Relaxed structures from a DFT study of S on C's site in B4C (Cm)

They can include metastable forms and reference structures, such as a clean host or a free molecule. Learned potentials proposed many of the starting structures, and made any amorphous part.

A periodic cell (B96C23S, atomic moments summing to 1.1 μB), relaxed in r2SCAN:
120
Lattice="-4.8622 0 8.8409 -8.7521 -5.594 -0.0004 8.7521 -5.594 0.0004" pbc="T T T"
B 0.854 -9.748 0.507
B -3.511 -6.951 0.534
B 0.866 -7.028 0.508
B 5.23 -6.952 0.522
B -3.507 -4.234 0.532
B 0.863 -4.157 0.507
B 5.233 -4.234 0.52
B 0.859 -1.437 0.506
B -2.015 -9.293 1.337
B -2.008 -7.493 1.343
B -6.385 -6.497 1.31
B 2.381 -6.495 1.32
B -6.385 -4.693 1.307
B 2.381 -4.693 1.317
B -2.009 -3.697 1.346
B -2.015 -1.898 1.337
B -0.597 -10.276 1.415
B -4.954 -7.467 1.437
B 3.795 -7.489 1.424
B -0.576 -6.502 1.424
B -0.576 -4.683 1.422
B -4.953 -3.718 1.438
B 3.795 -3.696 1.426
B -0.597 -0.909 1.417
B 0.917 -9.749 2.249
B 0.92 -1.439 2.247
B 0.949 -7.013 2.252
B 5.306 -6.971 2.271
B -3.436 -6.941 2.295
B -3.434 -4.247 2.293
B 0.948 -4.173 2.251
B 5.307 -4.216 2.27
B -7.012 -5.593 2.674
B -2.57 -8.39 2.785
B 1.833 -5.592 2.762
B -2.572 -2.797 2.787
B -4.365 -8.379 2.901
B -8.768 -5.594 2.88
B 0.059 -5.593 2.886
B -4.366 -2.81 2.902
C 1.065 -8.385 3.084
C -3.193 -5.592 3.071
C 5.448 -5.593 3.094
C 1.065 -2.803 3.084
B -0.28 -8.389 3.56
B 4.105 -5.595 3.56
B -0.28 -2.795 3.558
C -1.61 -8.405 4.07
S -5.85 -5.59 4.058
C 2.765 -5.593 4.065
C -1.61 -2.783 4.071
B -2.2 -5.603 4.241
C -5.091 -8.43 4.397
B 1.895 -8.339 4.427
C -9.457 -5.592 4.388
B -3.925 -5.581 4.426
C -0.603 -5.591 4.392
B 6.316 -5.595 4.413
C -5.092 -2.755 4.399
B 1.896 -2.848 4.426
B -1.561 -9.754 4.939
B -1.509 -7.05 4.934
B 2.81 -6.932 4.943
B 2.814 -4.254 4.943
B -1.511 -4.143 4.933
B -1.56 -1.434 4.939
B -5.966 -7.11 5.007
B -5.961 -4.073 5.008
B -3.002 -10.285 5.849
B -4.434 -9.328 5.779
B -4.423 -7.546 5.755
B -8.807 -6.498 5.766
B -3.041 -6.514 5.756
B -0.036 -6.498 5.788
B -8.806 -4.693 5.764
B -3.04 -4.665 5.766
B -0.034 -4.695 5.785
B -4.422 -3.64 5.766
B -4.437 -1.86 5.777
B -7.406 -7.52 5.87
B 1.364 -7.451 5.874
B -7.404 -3.668 5.871
B 1.366 -3.736 5.877
B -3.004 -0.899 5.85
B -1.492 -9.765 6.69
B -5.869 -6.991 6.711
B -1.485 -7.013 6.678
B 2.87 -6.95 6.702
B -5.867 -4.194 6.712
B -1.483 -4.176 6.677
B 2.874 -4.235 6.702
B -1.492 -1.423 6.689
B -4.993 -8.418 7.218
B -9.367 -5.593 7.211
B -0.632 -5.595 7.207
B -4.999 -2.765 7.22
B -6.786 -8.408 7.342
B -11.167 -5.594 7.314
B -2.433 -5.595 7.278
B -6.789 -2.779 7.341
C -1.362 -8.388 7.507
C -5.744 -5.594 7.501
C 2.995 -5.593 7.529
C -1.366 -2.801 7.506
B -2.702 -8.382 7.989
B -7.083 -5.592 8.003
B 1.634 -5.593 7.958
B -2.708 -2.807 7.982
C -4.042 -8.393 8.494
C -8.421 -5.592 8.502
C 0.307 -5.593 8.502
C -4.045 -2.791 8.493
C -7.516 -8.398 8.817
B -0.495 -8.395 8.839
C -11.902 -5.592 8.792
B -4.872 -5.594 8.828
C -3.14 -5.593 8.783
B 3.868 -5.593 8.833
C -7.518 -2.784 8.817
B -0.497 -2.792 8.84

A periodic cell (B96C23S, charge +1, atomic moments summing to 0.6 μB), relaxed in r2SCAN:
120
Lattice="-4.8622 0 8.8409 -8.7521 -5.594 -0.0004 8.7521 -5.594 0.0004" pbc="T T T"
B -4.39 -8.381 0.015
B 0.007 -5.594 0.003
B -4.39 -2.806 0.015
B 0.838 -9.744 0.506
B -3.482 -6.961 0.512
B 0.874 -7.028 0.529
B 5.229 -6.954 0.538
B -3.476 -4.224 0.512
B 0.874 -4.161 0.529
B 5.23 -4.232 0.538
B 0.839 -1.441 0.502
B -2.014 -9.292 1.336
B -1.981 -7.501 1.329
B -6.418 -6.499 1.314
B -6.415 -4.696 1.313
B -1.977 -3.685 1.331
B -2.012 -1.896 1.333
B -0.614 -10.276 1.407
B 3.8 -7.489 1.448
B -0.57 -6.501 1.434
B 2.381 -6.499 1.356
B -0.568 -4.684 1.432
B 2.382 -4.694 1.354
B 3.799 -3.696 1.45
B -0.615 -0.908 1.407
B -4.95 -7.436 1.467
B -4.946 -3.754 1.472
B 0.892 -9.739 2.245
B 0.89 -1.452 2.242
B -3.384 -6.952 2.269
B 0.94 -7.012 2.276
B 5.315 -6.97 2.281
B -3.375 -4.231 2.268
B 0.941 -4.176 2.276
B 5.314 -4.215 2.281
B -7.1 -5.598 2.668
B -2.55 -8.389 2.798
B -4.496 -5.583 2.832
B 1.818 -5.593 2.799
B -2.547 -2.795 2.798
B -4.343 -8.396 2.919
B -8.807 -5.595 2.878
B 0.024 -5.593 2.918
B -4.34 -2.789 2.918
C 1.068 -8.392 3.098
C -3.091 -5.592 3.086
C 5.45 -5.593 3.102
C 1.067 -2.798 3.098
B -0.276 -8.377 3.582
B 4.106 -5.593 3.569
B -0.275 -2.81 3.584
S -5.912 -5.59 4.008
C -1.609 -8.386 4.092
C 2.771 -5.593 4.086
C -1.608 -2.798 4.093
C -5.054 -8.429 4.412
B 1.927 -8.355 4.421
C -9.468 -5.592 4.39
B -2.405 -5.596 4.447
C -0.678 -5.593 4.425
B 6.313 -5.594 4.427
C -5.051 -2.756 4.412
B 1.926 -2.836 4.421
B -1.557 -1.437 4.949
B -1.561 -9.749 4.95
B -5.896 -7.104 5.007
B -1.544 -7.031 4.965
B 2.82 -6.938 4.953
B 2.823 -4.25 4.955
B -1.547 -4.157 4.965
B -5.888 -4.082 5.008
B -4.419 -9.312 5.786
B -4.394 -7.517 5.792
B -8.799 -6.493 5.763
B -0.042 -6.491 5.788
B -8.8 -4.695 5.761
B -0.043 -4.698 5.785
B -4.391 -3.672 5.798
B -4.419 -1.876 5.784
B -2.997 -10.283 5.861
B -7.383 -7.498 5.863
B 1.374 -7.47 5.862
B -2.994 -6.501 5.866
B -2.995 -4.687 5.863
B -7.38 -3.69 5.863
B 1.374 -3.717 5.867
B -2.995 -0.902 5.863
B -1.482 -9.764 6.699
B -5.858 -6.979 6.72
B -1.48 -7.018 6.712
B 2.884 -6.96 6.701
B -5.855 -4.206 6.721
B -1.482 -4.169 6.711
B 2.886 -4.226 6.702
B -1.48 -1.422 6.698
B -4.986 -8.4 7.225
B -9.356 -5.592 7.213
B -0.608 -5.592 7.23
B -4.986 -2.784 7.227
B -6.789 -8.402 7.334
B -11.157 -5.593 7.322
B -2.402 -5.594 7.338
B -6.789 -2.786 7.333
C -1.357 -8.398 7.532
C -5.724 -5.593 7.515
C 2.988 -5.593 7.519
C -1.358 -2.788 7.532
B -2.702 -8.385 8
B -7.067 -5.593 8.003
B 1.658 -5.593 8.041
B -2.702 -2.802 7.999
C -4.042 -8.385 8.506
C -8.406 -5.592 8.5
C 0.315 -5.593 8.532
C -4.042 -2.801 8.505
C -7.519 -8.393 8.814
C -11.9 -5.591 8.799
C -3.124 -5.594 8.824
B 3.861 -5.593 8.827
C -7.519 -2.791 8.814

A periodic cell (B96C23S, charge +2), relaxed in r2SCAN:
120
Lattice="-4.8622 0 8.8409 -8.7521 -5.594 -0.0004 8.7521 -5.594 0.0004" pbc="T T T"
B -0.007 -5.595 0.001
B 0.863 -9.749 0.505
B -3.519 -6.966 0.493
B 0.87 -7.031 0.519
B 5.251 -6.947 0.516
B -3.514 -4.221 0.495
B 0.867 -4.156 0.519
B 5.254 -4.24 0.515
B 0.866 -1.436 0.504
B -1.997 -9.301 1.333
B -1.994 -7.504 1.336
B -6.379 -6.493 1.329
B 2.377 -6.491 1.332
B -6.379 -4.694 1.328
B 2.376 -4.7 1.329
B -1.994 -3.686 1.341
B -1.996 -1.888 1.332
B -0.582 -10.281 1.409
B -4.981 -7.508 1.403
B 3.798 -7.459 1.409
B -0.574 -6.502 1.439
B -0.574 -4.685 1.437
B -4.978 -3.677 1.408
B 3.797 -3.727 1.41
B -0.581 -0.905 1.411
B -3.484 -7.108 2.207
B -3.481 -4.08 2.211
B 0.93 -1.423 2.25
B 0.927 -9.764 2.251
B 0.951 -7.02 2.267
B 5.316 -6.949 2.262
B 0.95 -4.168 2.266
B 5.317 -4.238 2.26
B -2.555 -8.425 2.788
B -6.965 -5.592 2.753
B 1.832 -5.593 2.781
B -2.554 -2.761 2.791
B -4.383 -8.435 2.884
B -8.748 -5.594 2.877
B 0.053 -5.594 2.905
B -4.382 -2.752 2.886
C 1.076 -8.396 3.089
C 5.451 -5.593 3.091
C 1.076 -2.793 3.087
S -3.389 -5.598 3.186
B -0.268 -8.41 3.552
B 4.111 -5.593 3.572
B -0.267 -2.774 3.552
C -1.606 -8.395 4.073
C -6.164 -5.592 4.07
C 2.772 -5.592 4.078
C -1.604 -2.787 4.076
C -5.089 -8.412 4.366
B 1.943 -8.387 4.404
C -9.449 -5.591 4.382
B -4.781 -5.599 4.367
C -0.612 -5.591 4.419
B 6.324 -5.593 4.408
C -5.089 -2.771 4.369
B 1.943 -2.801 4.401
B -2.232 -5.591 4.546
B -1.555 -9.758 4.937
B 2.82 -6.955 4.935
B -5.986 -6.935 4.95
B 2.823 -4.231 4.933
B -1.552 -1.425 4.937
B -1.501 -7.077 4.972
B -5.98 -4.252 4.95
B -1.503 -4.106 4.973
B -4.415 -9.271 5.729
B -4.441 -7.424 5.707
B -4.44 -3.763 5.712
B -4.415 -1.915 5.729
B -3.001 -10.271 5.836
B -8.806 -6.493 5.764
B -0.012 -6.504 5.782
B -8.806 -4.694 5.762
B -0.011 -4.686 5.78
B -3.001 -0.911 5.838
B -7.393 -7.482 5.87
B 1.39 -7.491 5.854
B -2.948 -6.491 5.875
B -2.948 -4.689 5.874
B -7.393 -3.702 5.872
B 1.391 -3.692 5.854
B -5.833 -9.801 6.678
B -1.491 -9.766 6.687
B -5.891 -6.967 6.71
B -1.458 -7.027 6.715
B -5.889 -4.217 6.711
B -1.457 -4.159 6.715
B -5.834 -1.383 6.681
B -1.49 -1.418 6.686
B -4.975 -8.361 7.198
B -9.371 -5.592 7.206
B -0.583 -5.593 7.221
B -4.977 -2.821 7.202
B -6.774 -8.399 7.324
B -11.169 -5.593 7.313
B -2.383 -5.593 7.35
B -6.775 -2.787 7.326
C -1.354 -8.396 7.515
C -5.738 -5.593 7.518
C 3.04 -5.59 7.483
C -1.355 -2.789 7.514
B -2.695 -8.403 8.002
B -7.087 -5.593 7.984
B 1.705 -5.589 7.989
B -2.696 -2.784 8.001
C -4.039 -8.38 8.488
C -8.424 -5.592 8.504
C 0.366 -5.593 8.498
C -4.039 -2.805 8.489
C -7.504 -8.395 8.808
B -0.488 -8.379 8.826
C -11.889 -5.591 8.798
C -3.136 -5.593 8.815
B 3.887 -5.593 8.82
C -7.504 -2.789 8.81
B -0.489 -2.81 8.825

A periodic cell (B96C23S), relaxed in r2SCAN:
120
Lattice="-4.8622 0 8.8409 -8.7521 -5.594 -0.0004 8.7521 -5.594 0.0004" pbc="T T T"
B -0.015 -5.595 0
B 0.861 -9.747 0.506
B -3.517 -6.97 0.5
B 0.866 -7.031 0.518
B 5.256 -6.941 0.507
B -3.512 -4.218 0.497
B 0.863 -4.159 0.518
B 5.257 -4.244 0.507
B 0.865 -1.434 0.507
B -2 -9.304 1.336
B -1.998 -7.509 1.337
B -6.38 -6.492 1.34
B 2.373 -6.491 1.334
B -6.379 -4.693 1.335
B 2.373 -4.702 1.33
B -1.997 -3.682 1.334
B -1.997 -1.886 1.33
B -0.584 -10.28 1.408
B -4.978 -7.511 1.408
B 3.801 -7.456 1.407
B -0.577 -6.501 1.438
B -0.577 -4.685 1.434
B -4.976 -3.672 1.412
B 3.798 -3.729 1.407
B -0.584 -0.902 1.411
B -3.482 -7.101 2.21
B -3.475 -4.089 2.209
B 0.924 -9.763 2.253
B 0.945 -7.017 2.268
B 5.313 -6.95 2.259
B 0.944 -4.168 2.267
B 5.313 -4.236 2.26
B 0.926 -1.421 2.253
B -2.558 -8.424 2.79
B -6.959 -5.588 2.767
B 1.827 -5.593 2.782
B -2.556 -2.763 2.787
B -4.388 -8.434 2.889
B -8.75 -5.592 2.876
B 0.042 -5.592 2.907
B -4.383 -2.758 2.889
C 1.066 -8.392 3.093
C 5.446 -5.593 3.094
C 1.066 -2.795 3.089
S -3.408 -5.593 3.176
B -0.273 -8.399 3.571
B 4.106 -5.589 3.582
B -0.273 -2.784 3.564
C -1.612 -8.396 4.083
C -6.205 -5.591 4.104
C 2.768 -5.592 4.077
C -1.611 -2.785 4.08
C -5.085 -8.407 4.382
B 1.932 -8.397 4.42
B -4.787 -5.651 4.445
C -9.456 -5.592 4.385
C -0.619 -5.586 4.419
B 6.315 -5.593 4.415
C -5.081 -2.789 4.38
B 1.927 -2.791 4.421
B -2.239 -5.584 4.535
B -1.563 -9.76 4.943
B 2.827 -6.962 4.935
B 2.835 -4.226 4.94
B -1.564 -1.425 4.942
B -1.536 -7.07 4.984
B -6.051 -6.915 4.965
B -6.007 -4.268 4.961
B -1.528 -4.109 4.985
B -4.453 -7.353 5.672
B -4.441 -3.775 5.707
B -4.426 -1.907 5.748
B -3.011 -10.271 5.845
B -4.428 -9.276 5.758
B -8.817 -6.501 5.767
B -0.001 -6.489 5.797
B -8.81 -4.694 5.765
B 0.005 -4.703 5.794
B -3.012 -0.908 5.846
B -7.415 -7.51 5.866
B 1.39 -7.471 5.867
B -2.966 -6.49 5.877
B -2.961 -4.683 5.871
B -7.4 -3.687 5.872
B 1.388 -3.72 5.874
B -1.494 -9.767 6.691
B -5.912 -6.969 6.705
B -1.434 -7.019 6.705
B 2.908 -6.967 6.678
B -5.896 -4.214 6.707
B -1.442 -4.165 6.707
B 2.905 -4.218 6.682
B -1.499 -1.418 6.69
B -4.969 -8.373 7.178
B -9.376 -5.594 7.207
B -0.594 -5.594 7.226
B -4.97 -2.812 7.184
B -6.762 -8.394 7.334
B -11.172 -5.592 7.317
B -2.411 -5.596 7.331
B -6.771 -2.79 7.328
C -1.353 -8.394 7.515
C -5.753 -5.591 7.529
C 3.05 -5.595 7.487
C -1.357 -2.79 7.515
B 1.67 -5.585 7.859
B -2.702 -8.387 7.978
B -7.093 -5.599 7.993
B -2.702 -2.8 7.986
C -4.04 -8.379 8.485
C -8.433 -5.594 8.507
C 0.37 -5.594 8.493
C -4.04 -2.804 8.489
C -7.5 -8.401 8.81
B -0.491 -8.379 8.828
C -11.893 -5.59 8.804
C -3.137 -5.596 8.813
B 3.877 -5.594 8.821
C -7.498 -2.781 8.808
B -0.49 -2.809 8.827

A periodic cell (B96C23S, atomic moments summing to 1.2 μB), relaxed in r2SCAN:
120
Lattice="-4.8622 0 8.8409 -8.7521 -5.594 -0.0004 8.7521 -5.594 0.0004" pbc="T T T"
B -8.741 -5.592 0.004
C -6.998 -5.589 0.012
B 0.005 -5.594 0.001
B 0.875 -9.756 0.545
B -3.497 -6.982 0.502
B 0.881 -7.03 0.528
B 5.265 -6.936 0.517
B 5.269 -4.252 0.517
B -3.493 -4.206 0.504
B 0.879 -4.154 0.528
B 0.876 -1.428 0.545
B -1.985 -9.316 1.319
B -1.969 -7.525 1.327
B 2.384 -6.488 1.344
B 2.385 -4.702 1.342
B -1.969 -3.662 1.331
B -1.985 -1.871 1.317
B -0.588 -10.274 1.405
B -4.945 -7.544 1.437
B 3.817 -7.444 1.421
B -6.345 -6.537 1.424
B -0.564 -6.503 1.436
B -6.343 -4.658 1.43
B -0.565 -4.681 1.434
B 3.819 -3.743 1.423
B -4.944 -3.643 1.444
B -0.589 -0.909 1.408
B -3.407 -7.111 2.208
B -3.405 -4.077 2.211
B 0.878 -9.748 2.29
B 0.951 -7.013 2.277
B 5.33 -6.944 2.271
B 0.95 -4.171 2.277
B 5.332 -4.241 2.272
B 0.88 -1.432 2.292
B -5.468 -5.604 2.696
B -2.519 -8.435 2.782
B 1.828 -5.591 2.795
B -2.519 -2.75 2.783
B -4.337 -8.43 2.904
B -8.83 -5.594 2.903
B 0.037 -5.593 2.911
B -4.338 -2.756 2.906
B -7.158 -5.586 2.965
C 1.077 -8.375 3.111
S -3.452 -5.597 3.13
C 5.458 -5.593 3.113
C 1.077 -2.808 3.111
B -0.261 -8.398 3.582
B 4.112 -5.591 3.582
B -0.26 -2.787 3.584
C -1.602 -8.398 4.092
C -6.112 -5.593 4.101
C 2.776 -5.591 4.084
C -1.601 -2.785 4.093
B -6.789 -8.39 4.424
C -5.058 -8.381 4.393
B -11.196 -5.594 4.446
C -9.484 -5.592 4.409
C -0.652 -5.592 4.422
B -6.791 -2.795 4.424
C -5.058 -2.801 4.393
B -2.345 -5.592 4.534
B 2.832 -6.954 4.948
B -5.928 -6.93 4.918
B -5.924 -4.254 4.916
B 2.834 -4.23 4.948
B -1.563 -9.755 4.964
B -1.53 -7.049 4.966
B -1.533 -4.135 4.968
B -1.561 -1.431 4.964
B -4.414 -9.285 5.773
B -4.416 -7.478 5.753
B -8.796 -6.496 5.772
B -0.021 -6.497 5.78
B -8.795 -4.692 5.77
B -0.02 -4.693 5.777
B -4.416 -3.712 5.756
B -4.414 -1.905 5.77
B -3.001 -10.277 5.875
B -7.364 -7.485 5.851
B 1.397 -7.479 5.859
B -2.984 -6.502 5.886
B -2.984 -4.681 5.885
B -7.365 -3.699 5.852
B 1.396 -3.705 5.86
B -3.002 -0.908 5.878
B -1.479 -9.764 6.708
B -5.854 -6.965 6.684
B -1.468 -7.018 6.707
B 2.91 -6.967 6.696
B -5.853 -4.221 6.682
B -1.468 -4.169 6.709
B 2.911 -4.219 6.695
B -1.478 -1.421 6.708
B -4.974 -8.385 7.212
B -9.354 -5.593 7.22
B -0.587 -5.593 7.218
B -4.973 -2.8 7.211
B -6.767 -8.398 7.318
B -2.383 -5.593 7.344
B -6.769 -2.79 7.317
B -11.151 -5.592 7.353
C -1.351 -8.386 7.526
C -5.726 -5.593 7.52
C 3.051 -5.593 7.515
C -1.35 -2.8 7.526
B -2.692 -8.401 8.012
B -7.069 -5.593 7.99
B 1.715 -5.593 8.018
B -2.689 -2.779 8.017
C -4.03 -8.395 8.516
C -8.406 -5.592 8.517
C 0.364 -5.593 8.493
C -4.029 -2.788 8.517
C -7.5 -8.41 8.796
B -0.477 -8.361 8.832
C -3.122 -5.592 8.821
C -7.502 -2.776 8.796
B -0.474 -2.829 8.83

A periodic cell (B96C23S, charge +1, atomic moments summing to 0.6 μB), relaxed in r2SCAN:
120
Lattice="-4.8622 0 8.8409 -8.7521 -5.594 -0.0004 8.7521 -5.594 0.0004" pbc="T T T"
B 0.866 -9.749 0.507
B -3.512 -6.969 0.492
B 0.871 -7.03 0.517
B 5.253 -6.945 0.512
B -3.509 -4.217 0.492
B 0.868 -4.156 0.518
B 5.255 -4.241 0.511
B 0.869 -1.436 0.507
B -1.995 -9.305 1.33
B -1.991 -7.51 1.33
B -6.376 -6.492 1.335
B 2.376 -6.49 1.333
B -6.376 -4.695 1.332
B 2.376 -4.7 1.33
B -1.99 -3.678 1.331
B -1.995 -1.883 1.328
B -0.579 -10.281 1.409
B -4.975 -7.509 1.405
B 3.8 -7.458 1.408
B -0.573 -6.501 1.436
B -0.573 -4.684 1.434
B -4.973 -3.675 1.41
B 3.799 -3.727 1.41
B -0.579 -0.903 1.411
B -3.474 -7.107 2.201
B -3.47 -4.08 2.203
B 0.929 -9.764 2.253
B 0.949 -7.018 2.266
B 5.316 -6.949 2.26
B 0.948 -4.168 2.267
B 5.317 -4.237 2.26
B 0.931 -1.422 2.252
B -2.551 -8.425 2.785
B -6.96 -5.591 2.761
B 1.83 -5.592 2.781
B -2.55 -2.759 2.786
B -4.38 -8.432 2.888
B -8.747 -5.593 2.876
B 0.047 -5.593 2.905
B -4.378 -2.755 2.888
C 1.075 -8.393 3.089
C 5.45 -5.593 3.093
C 1.075 -2.794 3.088
S -3.38 -5.597 3.159
B -0.266 -8.405 3.56
B 4.11 -5.592 3.577
B -0.266 -2.779 3.559
C -1.606 -8.395 4.076
C -6.191 -5.592 4.091
C 2.77 -5.592 4.076
C -1.605 -2.787 4.077
C -5.083 -8.404 4.378
B 1.94 -8.392 4.412
C -9.45 -5.591 4.383
B -4.781 -5.601 4.357
C -0.62 -5.59 4.418
B 6.322 -5.593 4.412
C -5.082 -2.781 4.378
B 1.939 -2.797 4.412
B -2.245 -5.589 4.543
B -1.557 -9.758 4.939
B 2.824 -6.957 4.936
B 2.826 -4.23 4.936
B -1.554 -1.426 4.939
B -1.513 -7.072 4.975
B -6.001 -6.932 4.956
B -5.993 -4.256 4.955
B -1.513 -4.111 4.978
B -4.42 -9.282 5.747
B -4.435 -7.437 5.715
B -4.433 -3.748 5.719
B -4.42 -1.905 5.744
B -3.003 -10.274 5.841
B -8.806 -6.496 5.765
B -0.008 -6.497 5.784
B -8.805 -4.692 5.762
B -0.006 -4.692 5.783
B -3.004 -0.909 5.842
B -7.398 -7.497 5.867
B 1.391 -7.479 5.858
B -2.958 -6.499 5.877
B -2.957 -4.682 5.876
B -7.395 -3.689 5.87
B 1.391 -3.707 5.86
B -1.49 -9.766 6.688
B -5.887 -6.971 6.702
B -1.451 -7.022 6.708
B 2.909 -6.97 6.681
B -5.884 -4.214 6.703
B -1.452 -4.164 6.711
B 2.91 -4.216 6.681
B -1.49 -1.418 6.687
B -4.973 -8.376 7.193
B -9.37 -5.592 7.205
B -0.584 -5.593 7.22
B -4.973 -2.809 7.194
B -6.77 -8.4 7.323
B -11.167 -5.592 7.315
B -2.391 -5.594 7.34
B -6.771 -2.787 7.324
C -1.353 -8.394 7.514
C -5.74 -5.593 7.519
C 3.041 -5.593 7.489
C -1.355 -2.791 7.514
B -2.697 -8.396 7.991
B -7.085 -5.593 7.982
B 1.695 -5.594 7.957
B -2.698 -2.79 7.991
C -4.038 -8.382 8.489
C -8.423 -5.592 8.502
C 0.366 -5.593 8.497
C -4.038 -2.802 8.489
C -7.501 -8.4 8.804
B -0.489 -8.379 8.825
C -11.887 -5.591 8.801
B -4.87 -5.594 8.839
C -3.134 -5.592 8.813
B 3.887 -5.594 8.821
C -7.5 -2.783 8.805
B -0.488 -2.809 8.824
